Relaxed surfaces of LaMn2Ge2 (I4/mmm)

Miller indices refer to the conventional cell with roughly a = 4.2 Å, c = 11.2 Å. A slab's termination, or an adsorbate's site, needn't be the most stable one. Unless it was free, the lattice is the bulk crystal's, which may come from another functional.

A (001) slab (16 Ge, 8 La and 16 Mn atoms, net moment 0.2 μB), relaxed in RPBE:
40
Lattice="4.2391 0 0 0 8.4782 0 0 0 37.6739" pbc="T T F"
La 2.12 2.12 8.174
Ge 0 0.05 9.119
Ge 0 4.189 9.119
Mn 0 6.359 10.51
Mn 2.12 4.246 10.6
Mn 2.12 8.471 10.6
Mn 0 2.12 10.684
Ge 2.12 2.12 12.036
Ge 2.12 6.359 11.994
La 0 4.245 13.313
La 0 8.472 13.313
Ge 2.12 6.359 14.643
Ge 2.12 2.12 14.686
Mn 0 6.359 16.045
Mn 0 2.12 16.062
Mn 2.12 4.249 16.051
Mn 2.12 8.468 16.051
Ge 0 4.243 17.474
Ge 0 8.474 17.474
La 2.12 2.12 18.83
La 2.12 6.359 18.844
Ge 0 0.004 20.2
Ge 0 4.235 20.2
Mn 2.12 0.01 21.623
Mn 0 2.12 21.629
Mn 2.12 4.229 21.623
Mn 0 6.359 21.612
Ge 2.12 2.12 23.031
Ge 2.12 6.359 22.988
La 0 0.006 24.361
La 0 4.233 24.361
Ge 2.12 6.359 25.638
Ge 2.12 2.12 25.68
Mn 0 6.359 26.99
Mn 2.12 0.007 27.074
Mn 2.12 4.232 27.074
Mn 0 2.12 27.164
Ge 0 4.289 28.555
Ge 0 8.428 28.555
La 2.12 6.359 29.5

A (001) slab with N added as an adsorbate (32 Ge, 16 La, 32 Mn and 1 N atoms, net moment 0.4 μB), relaxed in RPBE with the first 42 atoms held:
81
Lattice="8.4782 0 0 0 8.4782 0 0 0 37.6739" pbc="T T F"
La 2.12 2.12 6.924
La 6.359 2.12 6.924
Ge 0 0.05 7.869
Ge 4.239 0.05 7.869
Ge 0 4.189 7.869
Ge 4.239 4.189 7.869
Mn 2.12 4.246 9.35
Mn 6.359 4.246 9.35
Mn 0 6.359 9.26
Mn 4.239 6.359 9.26
Mn 2.12 8.471 9.35
Mn 6.359 8.471 9.35
Mn 0 2.12 9.434
Mn 4.239 2.12 9.434
Ge 2.12 6.359 10.744
Ge 6.359 6.359 10.744
Ge 2.12 2.12 10.786
Ge 6.359 2.12 10.786
La 0 4.245 12.063
La 4.239 4.245 12.063
La 0 8.472 12.063
La 4.239 8.472 12.063
Ge 2.12 2.12 13.436
Ge 6.359 2.12 13.436
Ge 2.12 6.359 13.393
Ge 6.359 6.359 13.393
Mn 0 2.12 14.812
Mn 4.239 2.12 14.812
Mn 2.12 4.249 14.801
Mn 6.359 4.249 14.801
Mn 0 6.359 14.795
Mn 4.239 6.359 14.795
Mn 2.12 8.468 14.801
Mn 6.359 8.468 14.801
Ge 0 4.243 16.224
Ge 4.239 4.243 16.224
Ge 0 8.474 16.224
Ge 4.239 8.474 16.224
La 2.12 2.12 17.58
La 6.359 2.12 17.58
La 2.12 6.359 17.594
La 6.359 6.359 17.594
Ge 0 0.004 18.954
Ge 4.239 0.004 18.954
Ge 0 4.235 18.954
Ge 4.239 4.234 18.952
Mn 2.12 0.009 20.375
Mn 6.358 0.009 20.375
Mn 0 2.12 20.385
Mn 4.239 2.121 20.386
Mn 2.121 4.227 20.377
Mn 6.357 4.227 20.377
Mn 0 6.357 20.365
Mn 4.239 6.357 20.365
Ge 2.122 6.354 21.743
Ge 6.356 6.354 21.743
Ge 2.12 2.12 21.789
Ge 6.358 2.12 21.789
La 0 0.007 23.082
La 4.239 0.009 23.111
La 0 4.225 23.122
La 4.239 4.226 23.133
Ge 2.129 6.36 24.376
Ge 6.349 6.36 24.376
Ge 2.118 2.112 24.454
Ge 6.36 2.112 24.454
Mn 0 6.366 25.672
Mn 2.138 4.256 25.84
Mn 6.34 4.256 25.84
Mn 4.239 6.382 25.784
Mn 2.163 8.458 25.808
Mn 6.316 8.458 25.808
Mn 4.239 2.119 25.925
Mn 0 2.171 25.878
Ge 0 0.022 27.185
Ge 0 4.299 27.222
Ge 4.239 4.294 27.274
Ge 4.239 8.459 27.312
La 1.958 6.493 28.457
La 6.52 6.493 28.457
N 0 7.503 28.881

A (001) slab (32 Ge, 16 La and 32 Mn atoms, net moment 0.3 μB), relaxed in RPBE with the first 42 atoms held:
80
Lattice="8.4782 0 0 0 8.4782 0 0 0 37.6739" pbc="T T F"
La 2.12 2.12 6.924
La 6.359 2.12 6.924
Ge 0 0.05 7.869
Ge 4.239 0.05 7.869
Ge 0 4.189 7.869
Ge 4.239 4.189 7.869
Mn 2.12 4.246 9.35
Mn 6.359 4.246 9.35
Mn 0 6.359 9.26
Mn 4.239 6.359 9.26
Mn 2.12 8.471 9.35
Mn 6.359 8.471 9.35
Mn 0 2.12 9.434
Mn 4.239 2.12 9.434
Ge 2.12 6.359 10.744
Ge 6.359 6.359 10.744
Ge 2.12 2.12 10.786
Ge 6.359 2.12 10.786
La 0 4.245 12.063
La 4.239 4.245 12.063
La 0 8.472 12.063
La 4.239 8.472 12.063
Ge 2.12 2.12 13.436
Ge 6.359 2.12 13.436
Ge 2.12 6.359 13.393
Ge 6.359 6.359 13.393
Mn 0 2.12 14.812
Mn 4.239 2.12 14.812
Mn 2.12 4.249 14.801
Mn 6.359 4.249 14.801
Mn 0 6.359 14.795
Mn 4.239 6.359 14.795
Mn 2.12 8.468 14.801
Mn 6.359 8.468 14.801
Ge 0 4.243 16.224
Ge 4.239 4.243 16.224
Ge 0 8.474 16.224
Ge 4.239 8.474 16.224
La 2.12 2.12 17.58
La 6.359 2.12 17.58
La 2.12 6.359 17.594
La 6.359 6.359 17.594
Ge 0 0.004 18.954
Ge 4.239 0.002 18.954
Ge 0 4.237 18.954
Ge 4.239 4.236 18.955
Mn 2.119 0.01 20.377
Mn 6.359 0.01 20.377
Mn 0 2.121 20.382
Mn 4.239 2.119 20.383
Mn 2.119 4.231 20.378
Mn 6.359 4.231 20.378
Mn 0 6.36 20.369
Mn 4.239 6.358 20.37
Ge 2.12 6.36 21.745
Ge 6.358 6.36 21.745
Ge 2.119 2.121 21.785
Ge 6.359 2.121 21.785
La 0 0.01 23.115
La 4.239 0.008 23.116
La 0 4.234 23.115
La 4.239 4.233 23.117
Ge 2.119 2.121 24.435
Ge 6.359 2.121 24.435
Ge 2.119 6.361 24.394
Ge 6.359 6.361 24.394
Mn 0 6.362 25.746
Mn 4.239 6.36 25.745
Mn 2.12 0.01 25.83
Mn 6.358 0.01 25.83
Mn 2.118 4.234 25.829
Mn 6.36 4.234 25.829
Mn 0 2.125 25.921
Mn 4.239 2.119 25.921
Ge 0 4.293 27.312
Ge 4.239 4.293 27.307
Ge 0 8.431 27.311
Ge 4.239 8.427 27.311
La 2.119 6.362 28.256
La 6.359 6.362 28.256
